Relaxed structures from a DFT study of one N2 molecule in densified amorphous SiO2

They can include metastable forms, forms that only their symmetry keeps from distorting, and reference structures, such as a clean host or a free molecule. Many lattices were held, and may come from another functional. Learned potentials proposed many of the starting structures, and made any amorphous part.

A cell of the film with one added N2 (2 N, 80 O and 40 Si atoms), relaxed in r2SCAN+rVV10:
122
Lattice="11.6234 0.0906 0.259 0.0904 11.5433 0.0613 0.2577 0.0602 11.6599" pbc="T T T"
Si 0.648 8.559 0.165
O 5.479 3.917 0.683
O 4.172 6.918 0.754
O 9.687 5.786 1.038
O 8.392 1.253 1.128
O 1.068 3.242 1.09
Si 3.599 0.437 1.294
O 6.878 9.18 1.288
O 4.845 1.467 1.471
O 0.473 7.625 1.461
Si 4.887 3.035 1.909
O 4.057 10.538 1.948
O 2.306 1.066 2.048
O 9.653 3.329 2.237
Si 1.941 2.628 2.31
O 3.359 3.435 2.297
Si 9.3 4.923 2.354
Si 4.176 6.837 2.385
Si 9.127 1.819 2.456
O 9.101 9.812 2.548
O 7.713 5.077 2.573
O 10.291 0.69 2.744
O 2.623 6.462 2.708
Si 7.472 9.642 2.721
Si 1.381 7.503 2.799
O 1.984 8.999 2.915
O 5.273 5.86 3.036
O 4.455 8.287 3.081
Si 3.473 9.576 3.085
O 5.812 3.345 3.204
O 6.902 11.048 3.381
Si 6.432 4.823 3.514
Si 10.022 10.78 3.482
O 10.089 5.539 3.609
O 8.077 1.782 3.717
O 1.131 2.709 3.7
O 7.076 8.496 3.801
O 0.497 6.984 4.02
O 11.303 10.072 4.127
O 3.371 10.476 4.404
Si 7.628 0.395 4.452
Si 10.774 6.383 4.791
O 9.085 11.113 4.764
N 2.968 4.955 4.926
O 0.814 0.385 5.001
O 6.959 4.948 5.037
Si 0.892 1.989 5.138
O 9.832 7.584 5.332
Si 6.473 8.638 5.292
Si 0.263 10.468 5.31
O 5.506 9.886 5.585
N 2.226 5.263 5.694
O 4.308 0.802 5.837
O 5.723 7.287 5.767
O 1.22 9.274 5.803
Si 4.172 10.766 5.758
O 6.994 0.504 5.918
O 11.064 5.368 6.012
O 2.127 2.308 6.115
O 11.18 2.7 6.06
O 7.731 8.865 6.275
O 3.295 7.83 6.407
O 4.5 3.287 6.526
O 8.927 3.902 6.511
Si 7.679 4.933 6.493
Si 8.899 7.811 6.634
Si 3.583 1.965 6.687
Si 10.531 4.019 6.734
O 10.825 10.734 6.758
Si 2.322 8.997 6.929
O 8.261 6.372 7.002
Si 4.694 7.303 7.022
O 3.257 10.324 7.032
Si 7.127 0.188 7.51
O 4.371 5.814 7.488
Si 4.983 4.347 7.646
O 6.58 4.491 7.573
O 9.683 8.568 7.831
Si 9.967 10.174 7.991
O 8.627 11.081 8.026
O 6.881 1.672 8.133
O 3.426 1.516 8.248
O 5.29 8.232 8.209
O 6.061 10.76 8.19
O 10.915 4.117 8.306
O 1.694 8.542 8.338
O 0.916 6.004 8.651
O 4.382 3.781 9.029
Si 5.518 9.551 9.136
Si 1.636 7.275 9.344
O 10.821 10.311 9.341
Si 11.398 5.086 9.511
Si 3.905 2.326 9.567
Si 6.76 2.043 9.704
O 4.066 9.954 9.739
O 3.143 7.045 9.925
O 6.994 3.591 10.046
O 1.492 11.075 10.033
O 10.092 5.861 10.1
O 5.251 1.652 10.193
O 6.607 9.218 10.315
O 7.939 1.213 10.368
O 0.518 4.141 10.416
O 5.329 5.691 10.44
O 2.705 2.605 10.605
O 0.655 7.64 10.569
Si 11.528 10.941 10.639
Si 2.883 10.492 10.696
O 10.536 0.692 11.004
Si 6.447 4.703 11.072
Si 3.923 6.191 11.072
Si 1.833 3.799 11.289
O 8.779 7.905 11.275
O 3.448 0.183 11.432
Si 8.952 0.547 11.396
O 7.739 5.569 11.418
Si 9.159 6.321 11.35
Si 7.787 9.188 11.445
O 8.696 10.518 11.382
O 2.843 5.052 11.48
O 2.402 9.274 11.68
O 11.484 9.938 11.937

A cell of the film with one added N2 (2 N, 80 O and 40 Si atoms), relaxed in r2SCAN+rVV10:
122
Lattice="11.6234 0.0906 0.259 0.0904 11.5433 0.0613 0.2577 0.0602 11.6599" pbc="T T T"
Si 0.684 8.509 0.19
O 11.233 9.811 0.36
O 5.488 3.907 0.683
O 4.12 6.873 0.793
O 1.085 3.182 1.03
O 9.683 5.807 1.06
O 8.37 1.258 1.167
Si 3.618 0.414 1.286
O 6.862 9.19 1.307
O 0.55 7.515 1.445
O 4.857 1.452 1.453
Si 4.893 3.017 1.901
O 4.086 10.516 1.937
O 2.326 1.035 2.048
O 9.665 3.341 2.248
Si 1.944 2.599 2.274
O 3.361 3.414 2.294
Si 9.303 4.933 2.37
Si 4.17 6.803 2.425
Si 9.131 1.835 2.478
O 9.11 9.836 2.546
O 7.713 5.063 2.576
Si 7.48 9.663 2.727
O 10.3 0.71 2.754
O 2.643 6.409 2.831
Si 1.411 7.466 2.82
O 2 8.971 2.877
O 5.27 5.826 3.058
O 4.468 8.267 3.082
Si 3.485 9.554 3.067
O 5.819 3.317 3.198
O 6.917 11.069 3.392
Si 6.436 4.795 3.515
Si 10.035 10.797 3.485
O 1.099 2.692 3.639
O 10.08 5.556 3.632
O 8.096 1.8 3.753
O 7.101 8.515 3.809
O 0.481 7.038 4.032
O 11.32 10.102 4.135
O 3.359 10.461 4.381
Si 7.643 0.404 4.471
Si 10.771 6.423 4.797
O 9.102 11.121 4.773
O 6.947 4.942 5.034
O 0.778 0.421 5.066
Si 0.887 2.03 5.105
O 9.813 7.61 5.339
Si 6.482 8.659 5.291
Si 0.248 10.485 5.335
O 5.508 9.906 5.564
O 4.303 0.825 5.746
O 5.733 7.303 5.748
Si 4.172 10.783 5.721
O 1.228 9.301 5.801
O 7.01 0.491 5.939
O 2.154 2.384 6.029
O 11.195 2.782 6.023
O 11.116 5.428 6.019
O 7.724 8.889 6.294
O 4.517 3.33 6.436
O 3.29 7.848 6.356
O 8.939 3.944 6.469
Si 7.673 4.949 6.483
Si 3.605 2.005 6.598
Si 8.885 7.825 6.646
Si 10.536 4.085 6.71
O 10.815 10.683 6.796
Si 2.339 9.018 6.91
O 8.242 6.387 6.998
Si 4.68 7.312 6.981
O 3.274 10.348 7.009
O 4.335 5.821 7.419
Si 7.139 0.172 7.531
Si 4.974 4.367 7.589
O 6.574 4.506 7.563
O 9.665 8.541 7.867
Si 9.963 10.143 8.042
O 6.915 1.664 8.14
O 8.624 11.053 8.07
O 3.487 1.53 8.154
O 5.266 8.229 8.187
O 6.058 10.756 8.201
O 10.865 4.207 8.289
O 1.735 8.552 8.327
N 11.19 1.409 8.481
N 0.585 1.689 8.472
O 0.927 6.023 8.64
O 4.376 3.797 8.97
Si 5.498 9.54 9.129
Si 1.657 7.288 9.334
O 10.795 10.244 9.413
Si 3.916 2.333 9.495
Si 11.392 5.129 9.507
Si 6.771 2.053 9.703
O 4.044 9.941 9.727
O 3.152 7.039 9.935
O 6.989 3.606 10.032
O 10.104 5.904 10.126
O 1.462 11.015 10.091
O 5.248 1.668 10.16
O 6.57 9.197 10.324
O 7.953 1.251 10.4
O 0.511 4.14 10.383
O 2.699 2.586 10.52
O 5.327 5.693 10.457
O 0.67 7.655 10.551
Si 2.88 10.464 10.716
Si 11.502 10.869 10.718
O 10.528 0.627 11.1
Si 6.45 4.704 11.075
Si 3.913 6.171 11.083
Si 1.833 3.766 11.235
O 8.753 7.915 11.296
O 3.455 0.165 11.427
Si 8.93 0.544 11.438
O 7.745 5.565 11.426
Si 9.154 6.337 11.37
O 8.642 10.526 11.389
O 2.841 5.014 11.453
Si 7.749 9.187 11.457
O 2.429 9.242 11.708

A cell of the film with one added N2 (2 N, 80 O and 40 Si atoms), relaxed in r2SCAN+rVV10:
122
Lattice="11.6234 0.0906 0.259 0.0904 11.5433 0.0613 0.2577 0.0602 11.6599" pbc="T T T"
Si 0.71 8.548 0.228
O 11.253 9.832 0.302
O 5.422 4.056 0.495
O 4.244 7.041 0.744
O 9.823 5.763 0.985
O 8.4 1.219 1.161
O 1.098 3.532 1.232
Si 3.587 0.595 1.251
O 4.838 1.634 1.346
O 6.921 9.114 1.297
O 0.572 7.67 1.565
Si 4.935 3.205 1.768
O 2.294 1.276 1.947
O 4.023 10.761 2.052
O 9.613 3.334 2.255
O 3.449 3.61 2.307
Si 9.435 4.96 2.341
Si 2.014 2.817 2.371
Si 4.276 7.001 2.38
Si 9.124 1.809 2.485
O 9.124 9.788 2.538
O 7.889 5.342 2.583
Si 7.502 9.586 2.736
O 10.299 0.684 2.766
O 2.76 6.582 2.795
O 6.008 3.548 2.935
Si 1.486 7.585 2.904
O 5.395 6.035 3.015
O 4.539 8.471 3.049
O 2.051 9.1 3.034
Si 3.525 9.734 3.172
Si 6.57 4.993 3.427
O 6.924 10.984 3.391
Si 10.026 10.764 3.482
O 10.328 5.498 3.564
O 8.082 1.752 3.747
O 1.29 2.797 3.812
O 7.114 8.454 3.835
N 5.284 1.473 4.13
N 4.202 1.714 4.096
O 0.619 7.017 4.119
O 11.285 10.021 4.132
Si 7.622 0.357 4.467
O 3.469 10.579 4.543
Si 10.904 6.342 4.809
O 9.091 11.081 4.767
O 0.784 0.375 4.885
O 7.042 4.966 4.976
Si 0.925 1.957 5.16
O 9.862 7.469 5.332
Si 6.504 8.589 5.327
Si 0.266 10.461 5.29
O 5.537 9.824 5.682
O 5.717 7.246 5.773
O 1.237 9.275 5.777
O 7.027 0.429 5.955
O 11.199 5.321 6.029
Si 4.21 10.684 5.967
O 11.197 2.666 6.054
O 2.082 2.097 6.263
O 7.778 8.805 6.288
O 4.361 0.647 6.376
O 3.242 7.732 6.4
O 8.98 3.921 6.507
Si 7.702 4.919 6.463
O 4.363 3.212 6.641
Si 8.948 7.754 6.638
Si 10.587 3.995 6.743
O 10.876 10.747 6.782
Si 2.267 8.895 6.933
Si 3.501 1.876 6.955
O 8.266 6.341 7.043
Si 4.666 7.255 7.013
O 3.244 10.162 7.156
Si 7.159 0.138 7.549
O 6.546 4.425 7.459
O 4.338 5.766 7.468
Si 4.956 4.311 7.662
O 9.76 8.535 7.802
Si 10.015 10.144 7.998
O 8.665 11.035 8.056
O 6.924 1.632 8.151
O 5.27 8.196 8.193
O 10.98 4.076 8.319
O 1.576 8.478 8.318
O 6.116 10.7 8.253
O 3.278 1.597 8.539
O 0.999 5.952 8.693
O 4.442 3.823 9.117
Si 5.541 9.48 9.162
Si 1.656 7.26 9.376
O 10.841 10.268 9.368
Si 11.465 5.043 9.527
Si 6.84 2.105 9.695
Si 3.963 2.406 9.759
O 4.112 9.919 9.794
O 7.042 3.686 9.938
O 3.2 7.155 9.887
O 10.16 5.852 10.072
O 1.515 11.028 10.052
O 5.352 1.708 10.242
O 6.629 9.099 10.328
O 8.062 1.358 10.382
O 5.405 5.875 10.36
O 0.594 4.121 10.45
O 0.73 7.589 10.655
Si 2.92 10.489 10.719
Si 11.552 10.895 10.665
O 2.868 2.743 10.896
Si 6.495 4.822 10.945
O 10.568 0.643 11.046
Si 4 6.332 11.048
Si 9.251 6.331 11.334
O 8.88 7.922 11.28
O 8.628 10.551 11.346
O 3.478 0.214 11.409
Si 8.975 0.556 11.409
Si 1.895 3.954 11.4
O 7.813 5.604 11.392
Si 7.819 9.156 11.448
O 2.876 5.239 11.475
O 2.448 9.299 11.744

A cell of the film with one added N2 (2 N, 80 O and 40 Si atoms), relaxed in r2SCAN+rVV10:
122
Lattice="11.6575 -0.2439 0.1905 -0.2482 11.7845 -0.1265 0.1936 -0.1264 11.6049" pbc="T T T"
O 1.225 5.71 0.182
O 7.475 7.849 0.203
O 2.843 9.881 0.226
Si 7.079 6.261 0.278
Si 1.683 10.979 0.27
O 4.5 2.821 0.381
Si 10.793 9.196 0.403
O 5.335 9.27 0.603
O 5.644 0.551 0.825
O 3.497 7.473 0.765
O 8.129 5.207 0.915
Si 4.214 6.051 0.944
O -0.081 8.207 0.925
Si 9.706 4.918 0.985
Si 3.844 9.002 1.113
O 10.173 3.382 1.275
O 5.791 6.177 1.283
O 9.874 9.899 1.542
Si 5.059 1.876 1.563
Si 1.595 5.389 1.735
O 1.466 11.303 1.817
O 3.204 5.273 1.961
O 0.009 1.5 2.052
O 1.013 3.919 2.051
O 10.21 5.929 2.15
Si 11.3 2.832 2.318
O 6.246 2.609 2.397
Si 11.241 7.133 2.468
O 3.874 1.556 2.626
O 0.945 6.565 2.674
O 3.705 9.252 2.713
Si 0.779 0.361 2.931
Si 10.057 9.799 3.165
N 7.02 8.131 3.274
N 7.685 7.258 3.457
O 10.579 8.261 3.462
O 10.659 3.118 3.746
O 11.152 10.875 3.682
Si 6.499 3.331 3.827
O 5.589 4.661 3.88
O 8.685 10.273 3.884
O 8.079 3.642 4.017
O 4.459 7.087 4
O 1.756 0.924 4.082
Si 3.287 1.44 4.142
Si 3.636 8.483 4.136
O 8.989 1.178 4.357
Si 9.327 2.752 4.548
O 2.067 8.189 4.502
Si 4.941 5.788 4.843
Si 8.235 11.533 4.814
O 3.21 2.846 4.915
O 6.866 -0.18 5.024
O 4.286 0.493 5.013
O 6.114 2.359 5.07
O 4.334 9.37 5.311
O 0.955 4.072 5.509
Si 5.763 0.869 5.593
O 3.584 5.244 5.555
Si 2.564 3.999 5.828
O 6.155 6.237 5.831
Si 1.228 8.068 5.881
O 9.821 3.149 6.027
O 11.318 7.363 6.018
O 8.867 6.176 6.186
O 8.918 11.324 6.252
Si 11.267 3.609 6.634
O 1.472 9.521 6.583
Si 7.38 6.177 6.88
Si 10.294 6.452 6.928
O 1.926 6.973 6.869
Si 4.8 9.328 6.859
O 6.391 9.572 7.056
O 5.81 0.868 7.215
O 10.998 5.053 7.287
O 2.624 3.723 7.423
O 4.392 7.86 7.444
O 11.554 2.453 7.699
O 7.112 4.877 7.806
O 7.455 7.446 7.85
O 4.201 10.541 7.759
Si 9.098 11.378 7.843
Si 2.997 7.289 8.059
Si 1.423 9.67 8.204
O 10.888 -0.033 8.35
Si 7.274 8.967 8.282
O 9.979 7.121 8.38
O 8.585 9.932 8.417
Si 5.086 0.145 8.474
O 8.475 0.838 8.575
O 1.759 11.116 8.709
O 3.196 5.894 8.835
O 11.555 9.103 8.755
Si 11.42 1.415 8.912
Si 2.475 4.417 8.865
O 2.412 8.562 8.885
O 3.863 1.081 8.967
Si 7.089 4.37 9.333
O 1.212 1.654 9.396
O 0.954 4.62 9.385
O 8.364 3.4 9.513
Si 10.877 7.861 9.486
Si 2.443 0.659 9.602
O 5.779 3.464 9.655
O 6.51 8.862 9.709
O 6.04 -0.086 9.775
Si 8.756 1.872 9.813
O 0.388 7.114 9.82
O 3.161 3.414 9.928
O 10.357 1.874 10.054
O 7.09 5.631 10.352
Si 0.428 5.66 10.507
Si 4.55 3.632 10.693
O 10.105 8.48 10.779
O 7.892 1.333 11.071
O 4.444 5.167 11.144
Si 6.847 0.097 11.193
O 2.61 0.37 11.185
O 10.558 5.141 11.153
Si 6.84 9.035 11.29
O 0.467 10.322 11.255
O 7.469 10.536 11.397

A cell of the film with one added N2 (2 N, 80 O and 40 Si atoms), relaxed in r2SCAN+rVV10:
122
Lattice="11.6575 -0.2439 0.1905 -0.2482 11.7845 -0.1265 0.1936 -0.1264 11.6049" pbc="T T T"
O 1.24 5.692 0.203
O 7.494 7.866 0.249
O 2.872 9.882 0.203
Si 7.108 6.274 0.31
Si 1.686 10.953 0.275
O 4.465 2.843 0.365
Si 10.794 9.163 0.412
O 5.358 9.275 0.669
O 5.586 0.562 0.758
O 3.51 7.481 0.785
O -0.071 8.181 0.934
Si 9.734 4.936 1.03
O 8.155 5.218 0.955
Si 4.237 6.064 0.959
Si 3.85 9.011 1.128
O 10.231 3.411 1.311
O 5.813 6.185 1.304
N 9.16 0.716 1.415
Si 5.026 1.883 1.529
O 9.854 9.838 1.548
Si 1.622 5.398 1.76
O 1.481 11.219 1.839
O 0.162 1.504 1.95
O 3.232 5.275 1.973
N 8.288 0.557 2.087
O 1.034 3.948 2.132
O 10.222 5.936 2.215
O 6.223 2.616 2.348
Si 11.36 2.803 2.321
Si 11.268 7.139 2.498
O 3.854 1.564 2.605
O 0.98 6.584 2.69
O 3.69 9.27 2.723
Si 0.804 0.347 2.903
Si 10.046 9.786 3.172
O 10.623 8.275 3.492
O 11.098 10.931 3.636
O 10.693 2.893 3.759
Si 6.526 3.295 3.788
O 5.655 4.65 3.88
O 4.492 7.088 3.947
O 8.66 10.216 3.892
O 8.123 3.541 3.952
O 1.759 0.903 4.075
Si 3.285 1.435 4.128
Si 3.652 8.471 4.131
O 2.09 8.175 4.517
O 9.001 1.119 4.623
Si 9.349 2.69 4.593
Si 4.986 5.798 4.804
O 3.216 2.83 4.925
Si 8.221 11.43 4.896
O 4.289 0.468 4.968
O 6.133 2.313 5.018
O 6.604 11.536 4.951
O 4.37 9.339 5.307
O 0.978 4.098 5.497
O 3.629 5.243 5.52
Si 5.755 0.843 5.572
Si 2.59 4.016 5.814
O 6.192 6.296 5.777
Si 1.239 8.067 5.889
O 9.838 3.266 6.01
O 11.33 7.36 6.032
O 8.889 6.163 6.196
O 8.911 11.079 6.302
Si 11.298 3.636 6.634
O 1.467 9.528 6.581
Si 7.388 6.223 6.859
Si 10.311 6.446 6.945
O 1.944 6.979 6.877
Si 4.782 9.34 6.868
O 6.35 9.64 7.148
O 5.742 0.897 7.194
O 11.051 5.069 7.32
O 2.63 3.766 7.415
O 4.397 7.875 7.473
O 11.553 2.436 7.667
O 4.102 10.567 7.689
O 7.047 4.957 7.805
O 7.481 7.508 7.8
Si 9.085 11.331 7.873
Si 2.997 7.309 8.079
Si 1.406 9.682 8.202
Si 7.243 8.984 8.339
O 10.869 -0.04 8.362
Si 5.004 0.151 8.428
O 9.977 7.102 8.398
O 8.457 0.849 8.469
O 8.543 9.948 8.559
O 11.54 9.089 8.745
O 1.702 11.131 8.723
Si 11.387 1.423 8.903
Si 2.466 4.441 8.865
O 3.185 5.918 8.862
O 2.404 8.586 8.89
O 3.803 1.092 8.964
Si 7.072 4.417 9.319
O 1.161 1.67 9.431
O 8.341 3.427 9.412
O 0.945 4.625 9.398
Si 10.882 7.847 9.492
Si 2.393 0.669 9.622
O 5.769 3.505 9.649
O 5.962 -0.143 9.711
Si 8.695 1.891 9.71
O 0.405 7.117 9.833
O 6.471 8.783 9.752
O 3.153 3.439 9.923
O 10.289 1.89 10.007
O 7.125 5.643 10.38
Si 0.44 5.666 10.529
Si 4.541 3.665 10.686
O 10.108 8.457 10.787
O 7.768 1.361 10.925
Si 6.768 0.096 11.111
O 2.579 0.365 11.201
O 4.457 5.197 11.15
O 10.57 5.171 11.194
Si 6.832 9.031 11.316
O 0.465 10.295 11.269
O 7.416 10.556 11.337

A cell of the film with one added N2 (2 N, 80 O and 40 Si atoms), relaxed in r2SCAN+rVV10:
122
Lattice="11.6575 -0.2439 0.1905 -0.2482 11.7845 -0.1265 0.1936 -0.1264 11.6049" pbc="T T T"
Si 1.595 10.923 0.143
O 1.247 5.909 0.205
O 7.293 7.944 0.2
Si 6.992 6.351 0.327
Si 10.574 9.24 0.296
O 5.084 9.467 0.323
O 4.51 2.66 0.397
O 3.558 7.444 0.501
O 2.433 9.691 0.718
O 5.721 0.495 0.938
Si 9.674 5.124 1.019
O 8.108 5.402 0.973
Si 4.205 6.055 0.968
O 11.34 8.004 1.009
Si 3.779 8.92 1.087
O 10.071 3.586 1.305
O 5.752 6.244 1.378
O 9.577 9.88 1.402
O 1.778 0.21 1.458
Si 5.152 1.844 1.634
Si 1.558 5.643 1.777
O 11.533 1.574 2.12
O 0.913 4.215 2.127
O 3.154 5.493 2.075
O 10.172 6.038 2.265
O 6.378 2.611 2.388
Si 11.209 3.117 2.355
Si 11.148 7.308 2.457
Si 0.767 0.674 2.614
O 0.922 6.877 2.635
O 4.009 1.61 2.748
O 3.976 8.91 2.695
Si 9.977 9.958 2.986
O 11.147 11.064 3.164
O 10.514 8.463 3.412
N 2.268 10.531 3.68
O 10.62 3.304 3.82
N 1.381 9.874 3.813
O 1.688 1.148 3.871
Si 6.55 3.287 3.857
O 5.61 4.584 3.881
O 8.71 10.393 3.872
O 4.922 7.057 4.148
Si 3.257 1.487 4.18
O 8.082 3.677 4.206
Si 3.902 8.287 4.184
O 8.989 1.239 4.353
O 2.435 7.695 4.591
Si 9.361 2.788 4.652
O 6.818 -0.182 4.929
Si 8.441 -0.176 4.932
Si 5.098 5.677 4.942
O 3.195 2.834 5.045
O 4.197 0.503 5.106
O 6.078 2.315 5.057
O 4.365 9.364 5.323
Si 5.724 0.834 5.581
O 0.992 4.101 5.622
O 3.658 5.245 5.561
O 11.499 6.911 5.735
Si 1.362 7.693 5.793
Si 2.61 4.043 5.917
O 6.274 5.959 6.01
O 9.937 2.993 6.145
O 8.96 6.056 6.177
O 8.797 11.447 6.283
O 1.324 9.21 6.375
Si 11.345 3.541 6.771
Si 10.422 6.329 6.833
Si 4.902 9.258 6.851
O 6.513 9.373 6.917
Si 7.537 6.041 6.988
O 1.95 6.782 7.007
O 5.938 0.813 7.191
O 4.433 7.794 7.415
O 2.694 3.849 7.517
O 10.973 4.952 7.458
O 0.076 2.671 7.662
O 4.431 10.472 7.822
O 7.627 7.346 7.928
Si 1.444 9.683 7.916
O 1.842 11.224 7.918
Si 9.056 11.435 7.864
O 7.36 4.765 7.96
Si 3.049 7.287 8.109
O 10.232 7.323 8.096
Si 7.357 8.895 8.223
O 10.861 -0.019 8.326
O 8.593 9.95 8.381
Si 5.203 0.147 8.472
O 0.019 9.559 8.63
O 8.495 0.881 8.705
O 2.461 8.68 8.723
O 3.912 1.072 8.809
Si 11.485 1.334 9.002
Si 2.525 4.488 8.981
O 3.256 5.973 9.027
Si 2.511 0.418 9.257
Si 10.958 7.994 9.358
O 1.255 1.376 9.524
Si 7.161 4.326 9.488
O 0.999 4.693 9.498
O 6.48 8.882 9.589
O 5.839 3.403 9.724
O 6.071 0.04 9.838
O 8.447 3.41 9.817
O 0.42 7.222 9.751
Si 8.84 1.859 9.979
O 3.188 3.387 9.959
O 10.449 1.818 10.155
O 7.02 5.641 10.427
Si 0.446 5.812 10.534
O 2.579 11.384 10.484
O 10.019 8.524 10.584
Si 4.58 3.514 10.742
O 7.985 1.293 11.227
O 10.572 5.352 11.209
Si 6.691 9.09 11.183
Si 6.881 0.11 11.261
O 4.486 5.006 11.292
O 0.276 10.408 11.314
O 7.448 10.508 11.357

A cell of the film with one added N2 (2 N, 80 O and 40 Si atoms), relaxed in r2SCAN+rVV10:
122
Lattice="11.6575 -0.2439 0.1905 -0.2482 11.7845 -0.1265 0.1936 -0.1264 11.6049" pbc="T T T"
Si 1.506 10.948 0.123
O 1.215 5.844 0.163
O 7.188 7.968 0.238
Si 6.942 6.356 0.317
O 4.434 2.904 0.437
Si 10.541 9.158 0.383
O 4.984 9.463 0.372
O 2.35 9.709 0.658
O 5.594 0.654 0.892
O 8.058 5.376 0.932
O 3.455 7.481 0.937
Si 9.61 5.024 1.022
Si 4.148 6.051 1.032
O 11.354 7.926 1.062
Si 3.683 9.037 1.211
O 9.98 3.466 1.307
O 1.738 0.277 1.405
O 5.717 6.162 1.382
O 9.553 9.756 1.521
Si 5.059 2.001 1.621
Si 1.518 5.453 1.714
O 0.862 4.006 1.975
O 3.111 5.245 1.998
O 10.119 5.942 2.255
O 11.395 1.411 2.388
O 6.291 2.739 2.391
Si 11.123 2.991 2.368
Si 11.15 7.162 2.481
O 0.883 6.635 2.645
Si 0.792 0.529 2.681
O 3.929 1.721 2.734
O 3.824 9.323 2.804
Si 10.058 9.826 3.076
O 11.365 10.765 3.188
N 6.975 8.352 3.309
N 7.609 7.466 3.533
O 10.556 8.31 3.481
O 10.557 3.399 3.804
O 1.758 0.889 3.927
Si 6.465 3.389 3.869
O 5.542 4.704 3.922
O 8.857 10.419 3.968
O 4.476 7.135 4.091
Si 3.255 1.449 4.182
O 8.01 3.738 4.196
Si 3.634 8.516 4.191
O 8.991 1.293 4.337
O 2.06 8.16 4.426
Si 9.299 2.86 4.631
O 6.875 -0.136 4.941
Si 8.501 -0.128 4.947
Si 4.909 5.81 4.91
O 4.25 0.462 5.022
O 6.019 2.364 5.042
O 3.089 2.773 5.074
O 4.194 9.413 5.427
Si 5.74 0.858 5.556
O 0.9 4.11 5.605
O 3.538 5.231 5.556
O 11.309 6.99 5.739
Si 1.117 7.92 5.715
Si 2.512 4.015 5.905
O 6.104 6.236 5.929
O 9.837 3.064 6.134
O 8.807 6.112 6.201
O 8.828 11.52 6.31
O 0.952 9.39 6.37
Si 11.249 3.59 6.76
O 1.906 6.982 6.788
Si 7.353 6.173 6.948
Si 10.274 6.38 6.851
Si 4.782 9.332 6.93
O 6.392 9.494 6.972
O 5.857 0.844 7.177
O 10.883 5.007 7.433
O 2.593 3.831 7.506
O 4.366 7.866 7.516
O 11.624 2.462 7.83
O 7.092 4.88 7.883
O 7.508 7.445 7.921
Si 1.219 9.795 7.909
O 4.294 10.547 7.883
O 1.671 11.323 7.913
Si 9.007 11.489 7.898
Si 2.897 7.381 8.019
O 10.117 7.346 8.144
Si 7.254 8.987 8.258
O 10.795 0.029 8.42
O 8.512 10.014 8.407
Si 5.102 0.223 8.473
O 2.276 8.763 8.616
O 8.417 0.938 8.689
O 3.807 1.146 8.803
Si 2.397 4.524 8.938
O 3.034 6.044 8.912
O 11.52 9.364 8.927
Si 11.399 1.421 9.03
Si 2.401 0.495 9.248
Si 7.036 4.416 9.42
O 0.866 4.679 9.445
Si 10.854 7.992 9.415
O 1.173 1.487 9.554
O 6.409 8.957 9.64
O 5.723 3.508 9.721
O 8.325 3.48 9.675
O 5.989 0.118 9.826
O 0.332 7.207 9.763
Si 8.738 1.948 9.936
O 3.093 3.502 9.974
O 10.344 1.941 10.148
O 6.982 5.712 10.392
O 2.449 11.408 10.441
Si 0.369 5.781 10.524
Si 4.48 3.702 10.741
O 9.942 8.454 10.688
O 7.894 1.385 11.195
O 4.385 5.244 11.19
O 10.518 5.267 11.223
Si 6.601 9.139 11.239
Si 6.784 0.203 11.255
O 0.177 10.387 11.382
O 7.315 10.587 11.422
